Relaxed structures from a DFT study of the hcp Ru(10-10) / 6.9 Cl atoms per nm² / hcp Ru(10-10) junction

They can include metastable forms and reference structures, such as a clean host or a free molecule. Learned potentials proposed many of the starting structures, and made any amorphous part.

The stack (Cl4Ru105), relaxed in r2SCAN under constraints:
109
Lattice="6.8859 0 0 3.1518 8.3688 0 0 0 38" pbc="T T F"
Ru 5.824 0.837 6.5
Ru 3.7 2.511 6.5
Ru 1.576 4.184 6.5
Ru 6.338 5.858 6.5
Ru 4.214 7.532 6.5
Ru 3.443 0 7.281
Ru 1.319 1.674 7.281
Ru 6.081 3.348 7.281
Ru 3.957 5.021 7.281
Ru 8.719 6.695 7.281
Ru 0 0 8.842
Ru 4.762 1.674 8.842
Ru 2.638 3.348 8.842
Ru 7.4 5.021 8.842
Ru 5.276 6.695 8.842
Ru 2.381 0.837 9.623
Ru 7.143 2.511 9.623
Ru 5.019 4.184 9.623
Ru 2.895 5.858 9.623
Ru 7.657 7.532 9.623
Ru 5.821 0.838 11.183
Ru 3.698 2.512 11.186
Ru 1.578 4.184 11.186
Ru 6.34 5.858 11.183
Ru 4.214 7.532 11.177
Ru 3.444 0.003 11.96
Ru 1.316 1.676 11.963
Ru 6.081 3.348 11.969
Ru 3.96 5.02 11.964
Ru 8.718 6.692 11.96
Ru 4.781 1.67 13.548
Ru 2.638 3.348 13.527
Ru 7.381 5.027 13.547
Ru 5.261 6.7 13.545
Ru 3.165 8.364 13.544
Ru 2.396 0.851 14.323
Ru 7.158 2.517 14.328
Ru 5.004 4.18 14.329
Ru 2.88 5.844 14.324
Ru 7.657 7.532 14.327
Ru 5.809 0.859 15.828
Ru 6.351 5.838 15.83
Ru 4.213 7.532 15.774
Ru 3.696 2.533 15.883
Ru 1.581 4.165 15.883
Ru 3.466 0.019 16.565
Ru 1.333 1.677 16.622
Ru 3.945 5.023 16.629
Ru 8.694 6.676 16.567
Ru 6.082 3.348 16.66
Ru 2.636 3.346 18.244
Ru 4.733 1.735 18.269
Ru 7.429 4.949 18.276
Cl 0.482 0.444 18.444
Cl 4.795 6.24 18.48
Cl 3.37 0.082 19.042
Cl 8.783 6.618 19.043
Ru 7.134 2.577 19.12
Ru 5.026 4.099 19.122
Ru 5.812 0.896 20.733
Ru 3.702 2.526 20.652
Ru 1.566 4.142 20.657
Ru 6.343 5.772 20.738
Ru 4.21 7.517 20.692
Ru 1.309 1.691 21.463
Ru 6.076 3.332 21.457
Ru 3.956 4.973 21.464
Ru 8.737 6.686 21.489
Ru 6.567 8.35 21.489
Ru 4.765 1.67 22.998
Ru 2.634 3.333 23.026
Ru 7.387 4.997 22.998
Ru 5.251 6.684 23.005
Ru 3.167 8.351 23.005
Ru 7.653 7.518 23.744
Ru 2.39 0.815 23.777
Ru 7.152 2.483 23.785
Ru 5.001 4.184 23.784
Ru 2.877 5.852 23.777
Ru 5.812 0.824 25.348
Ru 6.341 5.843 25.348
Ru 3.695 2.498 25.354
Ru 1.573 4.17 25.355
Ru 4.209 7.518 25.354
Ru 1.309 1.659 26.137
Ru 6.077 3.334 26.129
Ru 3.958 5.008 26.137
Ru 8.715 6.681 26.139
Ru 6.59 8.355 26.139
Ru 4.757 1.66 27.697
Ru 2.633 3.334 27.697
Ru 7.395 5.008 27.697
Ru 5.271 6.681 27.697
Ru 3.147 8.355 27.697
Ru 2.376 0.823 28.477
Ru 7.138 2.497 28.477
Ru 5.014 4.171 28.477
Ru 2.89 5.845 28.477
Ru 7.652 7.518 28.477
Ru 5.819 0.823 30.039
Ru 3.695 2.497 30.039
Ru 1.571 4.171 30.039
Ru 6.333 5.845 30.039
Ru 4.209 7.518 30.039
Ru 1.314 1.66 30.819
Ru 6.076 3.334 30.819
Ru 3.952 5.008 30.819
Ru 8.714 6.681 30.819
Ru 6.59 8.355 30.819

The stack (Cl4Ru105), relaxed in r2SCAN under constraints:
109
Lattice="6.8859 0 0 3.1518 8.3688 0 0 0 38" pbc="T T F"
Ru 5.824 0.837 6.5
Ru 3.7 2.511 6.5
Ru 1.576 4.184 6.5
Ru 6.338 5.858 6.5
Ru 4.214 7.532 6.5
Ru 3.443 0 7.281
Ru 1.319 1.674 7.281
Ru 6.081 3.348 7.281
Ru 3.957 5.021 7.281
Ru 8.719 6.695 7.281
Ru 0 0 8.842
Ru 4.762 1.674 8.842
Ru 2.638 3.348 8.842
Ru 7.4 5.021 8.842
Ru 5.276 6.695 8.842
Ru 2.381 0.837 9.623
Ru 7.143 2.511 9.623
Ru 5.019 4.184 9.623
Ru 2.895 5.858 9.623
Ru 7.657 7.532 9.623
Ru 5.821 0.838 11.183
Ru 3.698 2.511 11.186
Ru 1.578 4.184 11.186
Ru 6.34 5.857 11.183
Ru 4.214 7.532 11.177
Ru 3.444 0.003 11.96
Ru 1.316 1.675 11.964
Ru 6.081 3.348 11.969
Ru 3.96 5.02 11.964
Ru 8.717 6.692 11.96
Ru 4.781 1.669 13.547
Ru 2.638 3.348 13.527
Ru 7.38 5.026 13.548
Ru 5.262 6.7 13.545
Ru 3.166 8.364 13.544
Ru 2.396 0.851 14.323
Ru 7.158 2.516 14.328
Ru 5.004 4.179 14.328
Ru 2.879 5.844 14.323
Ru 7.657 7.532 14.327
Ru 5.81 0.858 15.829
Ru 6.352 5.837 15.829
Ru 4.213 7.532 15.774
Ru 3.695 2.532 15.883
Ru 1.581 4.163 15.883
Ru 3.467 0.019 16.566
Ru 1.332 1.674 16.626
Ru 3.944 5.021 16.626
Ru 8.695 6.676 16.566
Ru 6.081 3.348 16.66
Ru 2.637 3.347 18.244
Ru 4.733 1.74 18.272
Ru 7.429 4.954 18.273
Cl 0.486 0.448 18.464
Cl 4.798 6.244 18.463
Cl 3.378 0.077 19.042
Cl 8.79 6.614 19.042
Ru 7.135 2.585 19.12
Ru 5.026 4.106 19.121
Ru 5.815 0.907 20.735
Ru 3.705 2.537 20.654
Ru 1.569 4.153 20.655
Ru 6.346 5.783 20.736
Ru 4.213 7.529 20.691
Ru 1.313 1.704 21.463
Ru 6.08 3.345 21.456
Ru 3.96 4.986 21.463
Ru 8.741 6.697 21.489
Ru 6.571 8.361 21.489
Ru 4.769 1.681 22.997
Ru 2.637 3.345 23.026
Ru 7.391 5.009 22.998
Ru 5.255 6.696 23.005
Ru 3.171 8.363 23.005
Ru 7.656 7.529 23.744
Ru 2.394 0.827 23.777
Ru 7.156 2.495 23.784
Ru 5.004 4.195 23.784
Ru 2.88 5.863 23.777
Ru 5.816 0.836 25.348
Ru 6.344 5.855 25.348
Ru 3.698 2.509 25.354
Ru 1.576 4.181 25.354
Ru 4.213 7.53 25.354
Ru 1.312 1.671 26.137
Ru 6.08 3.345 26.129
Ru 3.962 5.02 26.137
Ru 8.718 6.692 26.139
Ru 6.593 8.367 26.139
Ru 4.761 1.672 27.697
Ru 2.637 3.345 27.697
Ru 7.399 5.019 27.697
Ru 5.275 6.693 27.697
Ru 3.151 8.367 27.697
Ru 2.38 0.835 28.477
Ru 7.142 2.508 28.477
Ru 5.018 4.182 28.477
Ru 2.894 5.856 28.477
Ru 7.656 7.53 28.477
Ru 5.823 0.835 30.039
Ru 3.699 2.508 30.039
Ru 1.575 4.182 30.039
Ru 6.337 5.856 30.039
Ru 4.213 7.53 30.039
Ru 1.318 1.672 30.819
Ru 6.08 3.345 30.819
Ru 3.956 5.019 30.819
Ru 8.718 6.693 30.819
Ru 6.594 8.367 30.819

The stack (Cl4Ru106), relaxed in r2SCAN under constraints:
110
Lattice="6.8859 0 0 3.1518 8.3688 0 0 0 38" pbc="T T F"
Ru 5.824 0.837 6.5
Ru 3.7 2.511 6.5
Ru 1.576 4.184 6.5
Ru 6.338 5.858 6.5
Ru 4.214 7.532 6.5
Ru 3.443 0 7.281
Ru 1.319 1.674 7.281
Ru 6.081 3.348 7.281
Ru 3.957 5.021 7.281
Ru 8.719 6.695 7.281
Ru 0 0 8.842
Ru 4.762 1.674 8.842
Ru 2.638 3.348 8.842
Ru 7.4 5.021 8.842
Ru 5.276 6.695 8.842
Ru 2.381 0.837 9.623
Ru 7.143 2.511 9.623
Ru 5.019 4.184 9.623
Ru 2.895 5.858 9.623
Ru 7.657 7.532 9.623
Ru 5.828 0.835 11.184
Ru 3.701 2.508 11.18
Ru 8.458 4.185 11.182
Ru 6.333 5.86 11.184
Ru 4.216 7.532 11.186
Ru 1.322 1.671 11.962
Ru 6.083 3.352 11.966
Ru 3.953 5.024 11.97
Ru 8.718 6.693 11.974
Ru 6.598 8.365 11.961
Ru 6.86 0 13.543
Ru 4.748 1.673 13.532
Ru 2.65 3.354 13.543
Ru 7.411 5.027 13.548
Ru 5.281 6.693 13.527
Ru 2.361 0.817 14.315
Ru 7.149 2.509 14.309
Ru 5.025 4.203 14.315
Ru 2.905 5.869 14.315
Ru 7.641 7.52 14.337
Ru 5.856 0.791 15.821
Ru 3.72 2.468 15.777
Ru 1.608 4.21 15.823
Ru 6.322 5.882 15.888
Ru 4.199 7.513 15.919
Ru 1.292 1.628 16.547
Ru 6.113 3.421 16.537
Ru 6.594 8.318 16.649
Ru 4.009 5.048 16.706
Ru 8.698 6.685 16.751
Cl 4.739 2.316 17.951
Cl 1.962 3.354 18.024
Ru 3.181 8.307 18.232
Ru 5.208 6.662 18.316
Ru 7.315 5.074 18.386
Ru 2.865 5.885 19.138
Ru 7.643 7.474 19.069
Ru 4.891 4.24 19.223
Cl 2.958 0.825 19.43
Cl 7.067 1.863 19.504
Ru 6.261 5.863 20.703
Ru 4.064 7.499 20.749
Ru 8.364 4.229 20.806
Ru 5.694 0.758 20.917
Ru 3.629 2.55 20.907
Ru 3.874 5.034 21.535
Ru 5.951 3.388 21.633
Ru 8.637 6.666 21.567
Ru 6.465 8.337 21.632
Ru 1.2 1.71 21.677
Ru 4.658 1.67 23.145
Ru 2.56 3.361 23.14
Ru 7.317 5.028 23.117
Ru 5.168 6.679 23.139
Ru 9.934 8.345 23.14
Ru 2.271 0.824 23.912
Ru 7.058 2.506 23.922
Ru 4.947 4.179 23.911
Ru 2.792 5.854 23.927
Ru 7.547 7.521 23.906
Ru 5.724 0.827 25.488
Ru 3.599 2.508 25.492
Ru 8.36 4.183 25.493
Ru 6.24 5.855 25.48
Ru 4.119 7.524 25.484
Ru 1.22 1.671 26.274
Ru 5.978 3.344 26.269
Ru 3.856 5.016 26.267
Ru 8.625 6.687 26.27
Ru 6.501 8.363 26.272
Ru 4.664 1.668 27.831
Ru 2.54 3.342 27.831
Ru 7.302 5.016 27.831
Ru 5.178 6.689 27.831
Ru 9.94 8.363 27.831
Ru 2.283 0.831 28.612
Ru 7.045 2.505 28.612
Ru 4.921 4.179 28.612
Ru 2.797 5.853 28.612
Ru 7.559 7.526 28.612
Ru 5.726 0.831 30.173
Ru 3.602 2.505 30.173
Ru 8.364 4.179 30.173
Ru 6.24 5.853 30.173
Ru 4.116 7.526 30.173
Ru 1.221 1.668 30.954
Ru 5.983 3.342 30.954
Ru 3.859 5.016 30.954
Ru 8.621 6.689 30.954
Ru 6.497 8.363 30.954

The stack (Cl4Ru104), relaxed in r2SCAN under constraints:
108
Lattice="6.8859 0 0 3.1518 8.3688 0 0 0 38" pbc="T T F"
Ru 5.824 0.837 6.5
Ru 3.7 2.511 6.5
Ru 1.576 4.184 6.5
Ru 6.338 5.858 6.5
Ru 4.214 7.532 6.5
Ru 3.443 0 7.281
Ru 1.319 1.674 7.281
Ru 6.081 3.348 7.281
Ru 3.957 5.021 7.281
Ru 8.719 6.695 7.281
Ru 0 0 8.842
Ru 4.762 1.674 8.842
Ru 2.638 3.348 8.842
Ru 7.4 5.021 8.842
Ru 5.276 6.695 8.842
Ru 2.381 0.837 9.623
Ru 7.143 2.511 9.623
Ru 5.019 4.184 9.623
Ru 2.895 5.858 9.623
Ru 7.657 7.532 9.623
Ru 5.82 0.837 11.183
Ru 3.7 2.509 11.188
Ru 1.582 4.183 11.183
Ru 6.339 5.858 11.181
Ru 4.213 7.53 11.182
Ru 3.437 0 11.97
Ru 1.318 1.673 11.963
Ru 6.082 3.346 11.963
Ru 3.963 5.022 11.974
Ru 8.722 6.694 11.961
Ru 4.773 1.66 13.533
Ru 2.616 3.355 13.53
Ru 7.388 5.03 13.543
Ru 3.164 8.366 13.546
Ru 5.281 6.7 13.572
Ru 2.394 0.843 14.318
Ru 7.126 2.517 14.314
Ru 5.008 4.176 14.309
Ru 2.886 5.854 14.344
Ru 7.671 7.528 14.309
Ru 1.587 4.139 15.84
Ru 6.364 5.856 15.827
Ru 4.214 7.551 15.83
Ru 5.818 0.855 15.854
Ru 3.708 2.504 15.872
Ru 3.452 0.037 16.595
Ru 1.315 1.708 16.642
Ru 3.957 4.967 16.567
Ru 8.704 6.677 16.603
Ru 6.083 3.321 16.679
Ru 4.692 1.736 18.22
Ru 2.62 3.229 18.176
Cl 5.788 5.142 18.287
Cl 3.885 7.509 18.281
Cl 2.036 5.336 18.764
Cl 7.492 7.841 18.919
Ru 2.239 0.826 18.996
Ru 7.085 2.345 19.047
Ru 5.7 0.734 20.646
Ru 3.597 2.391 20.609
Ru 8.313 4.045 20.649
Ru 6.172 5.704 20.666
Ru 4.085 7.405 20.707
Ru 1.187 1.57 21.389
Ru 5.963 3.212 21.401
Ru 6.447 8.267 21.447
Ru 3.837 4.878 21.464
Ru 8.583 6.567 21.493
Ru 4.644 1.552 22.95
Ru 5.151 6.571 22.947
Ru 2.489 3.211 22.956
Ru 7.252 4.887 22.952
Ru 9.923 8.257 22.951
Ru 2.273 0.7 23.731
Ru 7.001 2.393 23.731
Ru 4.869 4.066 23.729
Ru 2.763 5.734 23.714
Ru 7.541 7.4 23.725
Ru 5.692 0.715 25.307
Ru 3.568 2.384 25.306
Ru 8.333 4.057 25.299
Ru 6.208 5.731 25.316
Ru 4.082 7.409 25.308
Ru 1.185 1.548 26.086
Ru 5.951 3.223 26.089
Ru 3.827 4.895 26.09
Ru 8.589 6.567 26.095
Ru 6.46 8.243 26.089
Ru 4.631 1.548 27.649
Ru 2.507 3.221 27.649
Ru 7.269 4.895 27.649
Ru 5.145 6.569 27.649
Ru 9.907 8.243 27.649
Ru 2.25 0.711 28.43
Ru 7.012 2.385 28.43
Ru 4.888 4.058 28.43
Ru 2.764 5.732 28.43
Ru 7.526 7.406 28.43
Ru 5.693 0.711 29.991
Ru 3.569 2.385 29.991
Ru 8.331 4.058 29.991
Ru 6.207 5.732 29.991
Ru 4.083 7.406 29.991
Ru 1.188 1.548 30.772
Ru 5.95 3.221 30.772
Ru 3.826 4.895 30.772
Ru 8.588 6.569 30.772
Ru 6.464 8.243 30.772

The stack (Cl4Ru105), relaxed in r2SCAN under constraints:
109
Lattice="6.8859 0 0 3.1518 8.3688 0 0 0 38" pbc="T T F"
Ru 5.824 0.837 6.5
Ru 3.7 2.511 6.5
Ru 1.576 4.184 6.5
Ru 6.338 5.858 6.5
Ru 4.214 7.532 6.5
Ru 3.443 0 7.281
Ru 1.319 1.674 7.281
Ru 6.081 3.348 7.281
Ru 3.957 5.021 7.281
Ru 8.719 6.695 7.281
Ru 0 0 8.842
Ru 4.762 1.674 8.842
Ru 2.638 3.348 8.842
Ru 7.4 5.021 8.842
Ru 5.276 6.695 8.842
Ru 2.381 0.837 9.623
Ru 7.143 2.511 9.623
Ru 5.019 4.184 9.623
Ru 2.895 5.858 9.623
Ru 7.657 7.532 9.623
Ru 5.82 0.839 11.183
Ru 3.7 2.509 11.188
Ru 1.58 4.184 11.182
Ru 6.34 5.857 11.187
Ru 4.215 7.533 11.178
Ru 3.445 0.001 11.966
Ru 1.315 1.676 11.965
Ru 6.079 3.348 11.971
Ru 3.962 5.016 11.964
Ru 8.717 6.693 11.963
Ru 4.785 1.672 13.541
Ru 2.637 3.355 13.525
Ru 7.382 5.015 13.536
Ru 5.259 6.69 13.549
Ru 3.17 8.359 13.537
Ru 2.389 0.857 14.311
Ru 7.159 2.515 14.333
Ru 5.007 4.169 14.342
Ru 2.868 5.847 14.317
Ru 7.672 7.524 14.326
Ru 5.829 0.877 15.842
Ru 6.347 5.822 15.818
Ru 4.178 7.544 15.773
Ru 3.693 2.52 15.888
Ru 1.58 4.179 15.897
Ru 3.46 0.047 16.517
Ru 8.728 6.702 16.602
Ru 1.337 1.668 16.65
Ru 6.058 3.344 16.73
Ru 3.924 5.01 16.651
Cl 5.848 6.649 17.974
Ru 4.707 1.711 18.219
Ru 2.634 3.309 18.242
Ru 7.417 4.937 18.286
Cl 1.239 0.489 18.768
Cl 8.345 7.925 18.798
Ru 7.122 2.529 19.121
Ru 5.019 4.089 19.113
Cl 3.362 5.853 19.392
Ru 3.689 2.488 20.669
Ru 8.419 4.144 20.675
Ru 5.793 0.828 20.766
Ru 6.376 5.83 20.766
Ru 4.256 7.544 20.829
Ru 1.307 1.693 21.526
Ru 6.077 3.315 21.476
Ru 3.972 4.962 21.548
Ru 8.695 6.682 21.601
Ru 6.585 8.346 21.581
Ru 7.378 4.98 23.046
Ru 4.768 1.661 23.053
Ru 2.642 3.314 23.069
Ru 5.264 6.661 23.08
Ru 3.162 8.35 23.064
Ru 2.399 0.808 23.837
Ru 7.157 2.482 23.831
Ru 5.002 4.162 23.841
Ru 2.871 5.832 23.835
Ru 7.656 7.5 23.826
Ru 5.823 0.814 25.406
Ru 3.7 2.485 25.41
Ru 1.574 4.154 25.407
Ru 6.339 5.824 25.414
Ru 4.213 7.507 25.419
Ru 1.315 1.646 26.195
Ru 6.083 3.319 26.196
Ru 3.958 4.995 26.194
Ru 8.717 6.67 26.201
Ru 6.595 8.342 26.201
Ru 4.761 1.647 27.756
Ru 2.637 3.32 27.756
Ru 7.399 4.994 27.756
Ru 5.275 6.668 27.756
Ru 3.151 8.342 27.756
Ru 2.38 0.81 28.537
Ru 7.142 2.483 28.537
Ru 5.018 4.157 28.537
Ru 2.894 5.831 28.537
Ru 7.656 7.505 28.537
Ru 5.823 0.81 30.098
Ru 3.699 2.483 30.098
Ru 1.575 4.157 30.098
Ru 6.337 5.831 30.098
Ru 4.213 7.505 30.098
Ru 1.318 1.647 30.879
Ru 6.08 3.32 30.879
Ru 3.956 4.994 30.879
Ru 8.718 6.668 30.879
Ru 6.594 8.342 30.879

The stack (Cl4Ru104), relaxed in r2SCAN under constraints:
108
Lattice="6.8859 0 0 3.1518 8.3688 0 0 0 38" pbc="T T F"
Ru 5.824 0.837 6.5
Ru 3.7 2.511 6.5
Ru 1.576 4.184 6.5
Ru 6.338 5.858 6.5
Ru 4.214 7.532 6.5
Ru 3.443 0 7.281
Ru 1.319 1.674 7.281
Ru 6.081 3.348 7.281
Ru 3.957 5.021 7.281
Ru 8.719 6.695 7.281
Ru 0 0 8.842
Ru 4.762 1.674 8.842
Ru 2.638 3.348 8.842
Ru 7.4 5.021 8.842
Ru 5.276 6.695 8.842
Ru 2.381 0.837 9.623
Ru 7.143 2.511 9.623
Ru 5.019 4.184 9.623
Ru 2.895 5.858 9.623
Ru 7.657 7.532 9.623
Ru 5.826 0.837 11.181
Ru 3.701 2.511 11.18
Ru 8.458 4.186 11.18
Ru 6.338 5.86 11.188
Ru 4.219 7.531 11.183
Ru 1.323 1.674 11.955
Ru 6.076 3.351 11.97
Ru 3.957 5.021 11.967
Ru 8.72 6.69 11.966
Ru 6.597 8.367 11.961
Ru 6.874 0.004 13.538
Ru 2.654 3.342 13.54
Ru 7.412 5.008 13.538
Ru 5.256 6.696 13.538
Ru 4.766 1.67 13.559
Ru 2.382 0.841 14.323
Ru 7.167 2.517 14.309
Ru 5.03 4.198 14.332
Ru 2.889 5.859 14.325
Ru 7.647 7.519 14.314
Ru 5.859 0.815 15.779
Ru 3.685 2.53 15.834
Ru 8.465 4.218 15.848
Ru 6.346 5.856 15.882
Ru 4.22 7.52 15.856
Ru 1.302 1.668 16.566
Ru 6.073 3.36 16.588
Ru 6.584 8.333 16.562
Ru 3.976 5.066 16.702
Ru 8.69 6.676 16.663
Cl 4.512 2.262 18.121
Ru 7.413 4.995 18.238
Ru 5.38 6.606 18.21
Cl 9.196 8.129 18.621
Cl 1.176 2.753 18.715
Ru 4.995 4.276 19.125
Ru 2.961 5.887 19.098
Cl 2.709 0.252 19.215
Ru 6.398 5.816 20.633
Ru 1.685 4.206 20.672
Ru 4.301 7.521 20.748
Ru 5.92 0.845 20.77
Ru 3.79 2.548 20.774
Ru 6.155 3.362 21.48
Ru 4.029 5.026 21.454
Ru 8.795 6.664 21.488
Ru 6.69 8.352 21.502
Ru 1.364 1.698 21.557
Ru 4.841 1.672 23.012
Ru 2.727 3.363 23.021
Ru 7.485 5.023 23.01
Ru 5.345 6.684 23.004
Ru 3.207 8.365 23.027
Ru 2.457 0.843 23.777
Ru 7.234 2.509 23.798
Ru 5.118 4.186 23.798
Ru 2.962 5.874 23.797
Ru 7.72 7.539 23.796
Ru 5.9 0.839 25.381
Ru 3.777 2.515 25.375
Ru 1.654 4.192 25.371
Ru 6.418 5.861 25.369
Ru 4.298 7.531 25.366
Ru 4.037 5.021 26.148
Ru 3.521 0.002 26.156
Ru 1.397 1.676 26.155
Ru 6.155 3.35 26.154
Ru 8.802 6.696 26.156
Ru 0.08 0.002 27.714
Ru 4.841 1.676 27.714
Ru 2.717 3.35 27.714
Ru 7.479 5.024 27.714
Ru 5.355 6.697 27.714
Ru 2.461 0.839 28.495
Ru 7.222 2.513 28.495
Ru 5.098 4.187 28.495
Ru 2.974 5.86 28.495
Ru 7.736 7.534 28.495
Ru 5.903 0.839 30.056
Ru 3.779 2.513 30.056
Ru 1.655 4.187 30.056
Ru 6.417 5.86 30.056
Ru 4.293 7.534 30.056
Ru 3.523 0.002 30.837
Ru 1.399 1.676 30.837
Ru 6.16 3.35 30.837
Ru 4.036 5.024 30.837
Ru 8.798 6.697 30.837

The stack (Cl4Ru106), relaxed in r2SCAN under constraints:
110
Lattice="6.8859 0 0 3.1518 8.3688 0 0 0 38" pbc="T T F"
Ru 5.824 0.837 6.5
Ru 3.7 2.511 6.5
Ru 1.576 4.184 6.5
Ru 6.338 5.858 6.5
Ru 4.214 7.532 6.5
Ru 3.443 0 7.281
Ru 1.319 1.674 7.281
Ru 6.081 3.348 7.281
Ru 3.957 5.021 7.281
Ru 8.719 6.695 7.281
Ru 0 0 8.842
Ru 4.762 1.674 8.842
Ru 2.638 3.348 8.842
Ru 7.4 5.021 8.842
Ru 5.276 6.695 8.842
Ru 2.381 0.837 9.623
Ru 7.143 2.511 9.623
Ru 5.019 4.184 9.623
Ru 2.895 5.858 9.623
Ru 7.657 7.532 9.623
Ru 5.82 0.838 11.18
Ru 3.698 2.514 11.19
Ru 1.579 4.183 11.189
Ru 6.342 5.856 11.185
Ru 4.215 7.531 11.182
Ru 3.444 0.004 11.969
Ru 1.317 1.676 11.968
Ru 6.082 3.345 11.975
Ru 3.959 5.019 11.964
Ru 8.719 6.693 11.963
Ru 0.006 0 13.527
Ru 2.64 3.344 13.525
Ru 7.379 5.028 13.539
Ru 5.261 6.694 13.534
Ru 4.776 1.672 13.55
Ru 2.388 0.853 14.317
Ru 7.161 2.513 14.321
Ru 5.001 4.18 14.339
Ru 2.877 5.845 14.328
Ru 7.662 7.529 14.321
Ru 5.811 0.865 15.833
Ru 6.383 5.83 15.83
Ru 4.19 7.52 15.76
Ru 3.697 2.526 15.899
Ru 8.457 4.174 15.924
Ru 3.447 0.027 16.575
Ru 3.994 4.993 16.649
Ru 8.691 6.69 16.616
Ru 1.342 1.716 16.712
Ru 6.084 3.334 16.658
Cl 4.818 7.609 17.958
Ru 4.816 1.671 18.199
Ru 2.625 3.365 18.241
Ru 7.333 4.931 18.164
Cl 9.032 8.066 18.647
Ru 2.52 1.007 19.209
Ru 7.207 2.57 19.17
Ru 5.07 3.972 19.165
Cl 3.197 5.479 19.437
Cl 6.83 6.692 19.602
Ru 4.488 1.403 20.901
Ru 2.331 2.944 20.917
Ru 7.082 4.55 20.895
Ru 9.819 8.121 20.949
Ru 4.996 6.29 21.009
Ru 2.143 0.51 21.766
Ru 6.884 2.164 21.78
Ru 4.736 3.81 21.8
Ru 2.611 5.507 21.762
Ru 7.422 7.215 21.814
Ru 5.565 0.507 23.269
Ru 3.432 2.172 23.298
Ru 8.187 3.843 23.29
Ru 6.074 5.504 23.295
Ru 3.952 7.201 23.261
Ru 8.459 6.354 24.048
Ru 1.051 1.325 24.065
Ru 5.815 3.009 24.069
Ru 3.685 4.688 24.06
Ru 6.337 8.021 24.055
Ru 4.493 1.331 25.635
Ru 2.371 3.007 25.632
Ru 7.136 4.681 25.634
Ru 5.009 6.355 25.637
Ru 9.769 8.026 25.639
Ru 2.111 0.495 26.427
Ru 6.875 2.168 26.419
Ru 4.752 3.844 26.425
Ru 2.631 5.517 26.425
Ru 7.389 7.191 26.425
Ru 5.557 0.495 27.981
Ru 3.433 2.168 27.981
Ru 8.195 3.842 27.981
Ru 6.071 5.516 27.981
Ru 3.947 7.19 27.981
Ru 1.052 1.332 28.762
Ru 5.814 3.005 28.762
Ru 3.69 4.679 28.762
Ru 8.452 6.353 28.762
Ru 6.328 8.027 28.762
Ru 4.495 1.332 30.323
Ru 2.371 3.005 30.323
Ru 7.133 4.679 30.323
Ru 5.009 6.353 30.323
Ru 9.771 8.027 30.323
Ru 2.114 0.495 31.104
Ru 6.876 2.168 31.104
Ru 4.752 3.842 31.104
Ru 2.628 5.516 31.104
Ru 7.39 7.19 31.104

The stack (Cl4Ru105), relaxed in r2SCAN under constraints:
109
Lattice="6.8859 0 0 3.1518 8.3688 0 0 0 38" pbc="T T F"
Ru 5.824 0.837 6.5
Ru 3.7 2.511 6.5
Ru 1.576 4.184 6.5
Ru 6.338 5.858 6.5
Ru 4.214 7.532 6.5
Ru 3.443 0 7.281
Ru 1.319 1.674 7.281
Ru 6.081 3.348 7.281
Ru 3.957 5.021 7.281
Ru 8.719 6.695 7.281
Ru 0 0 8.842
Ru 4.762 1.674 8.842
Ru 2.638 3.348 8.842
Ru 7.4 5.021 8.842
Ru 5.276 6.695 8.842
Ru 2.381 0.837 9.623
Ru 7.143 2.511 9.623
Ru 5.019 4.184 9.623
Ru 2.895 5.858 9.623
Ru 7.657 7.532 9.623
Ru 5.822 0.838 11.187
Ru 3.702 2.509 11.187
Ru 1.578 4.183 11.185
Ru 6.339 5.857 11.175
Ru 4.211 7.533 11.185
Ru 3.443 0 11.964
Ru 1.318 1.674 11.968
Ru 6.083 3.345 11.962
Ru 3.956 5.017 11.959
Ru 8.72 6.699 11.96
Ru 4.762 1.676 13.522
Ru 2.618 3.352 13.541
Ru 7.384 5.035 13.539
Ru 5.293 6.686 13.542
Ru 3.168 8.366 13.54
Ru 2.402 0.835 14.324
Ru 7.121 2.509 14.332
Ru 5.006 4.171 14.319
Ru 2.89 5.859 14.328
Ru 7.673 7.551 14.335
Ru 1.592 4.165 15.831
Ru 6.337 5.856 15.788
Ru 4.191 7.552 15.814
Ru 5.806 0.867 15.923
Ru 3.712 2.496 15.897
Ru 1.317 1.667 16.605
Ru 3.947 5.013 16.562
Ru 8.734 6.706 16.591
Ru 6.093 3.372 16.65
Ru 6.59 8.367 16.652
Ru 0.11 0 18.196
Ru 4.772 1.729 18.194
Ru 2.586 3.315 18.153
Cl 5.461 7.207 18.549
Cl 6.867 4.585 18.757
Cl 8.458 6.982 19.034
Ru 7.141 2.337 19.104
Cl 3.863 4.968 19.147
Ru 2.412 1.043 19.201
Ru 0.373 0.435 20.848
Ru 5.095 2.041 20.773
Ru 2.947 3.686 20.854
Ru 7.728 5.473 20.876
Ru 5.605 7.161 20.95
Ru 2.718 1.258 21.718
Ru 7.446 2.924 21.666
Ru 5.341 4.576 21.684
Ru 3.236 6.27 21.695
Ru 8.012 7.972 21.665
Ru 6.17 1.258 23.199
Ru 4.034 2.908 23.18
Ru 1.901 4.589 23.159
Ru 6.677 6.268 23.174
Ru 4.558 7.955 23.214
Ru 6.402 3.764 23.947
Ru 4.292 5.432 23.937
Ru 9.056 7.101 23.943
Ru 3.799 0.4 23.954
Ru 1.649 2.092 23.964
Ru 0.33 0.419 25.537
Ru 5.098 2.086 25.535
Ru 2.974 3.761 25.528
Ru 7.736 5.433 25.535
Ru 5.61 7.107 25.535
Ru 2.716 1.252 26.32
Ru 7.479 2.928 26.325
Ru 5.354 4.6 26.322
Ru 3.228 6.27 26.319
Ru 7.991 7.941 26.324
Ru 6.16 1.25 27.877
Ru 4.036 2.924 27.877
Ru 1.912 4.597 27.877
Ru 6.674 6.271 27.877
Ru 4.55 7.945 27.877
Ru 3.779 0.413 28.658
Ru 1.655 2.087 28.658
Ru 6.417 3.761 28.658
Ru 4.293 5.434 28.658
Ru 9.055 7.108 28.658
Ru 0.336 0.413 30.219
Ru 5.098 2.087 30.219
Ru 2.974 3.761 30.219
Ru 7.736 5.434 30.219
Ru 5.612 7.108 30.219
Ru 2.717 1.25 31
Ru 7.479 2.924 31
Ru 5.355 4.597 31
Ru 3.231 6.271 31
Ru 7.993 7.945 31
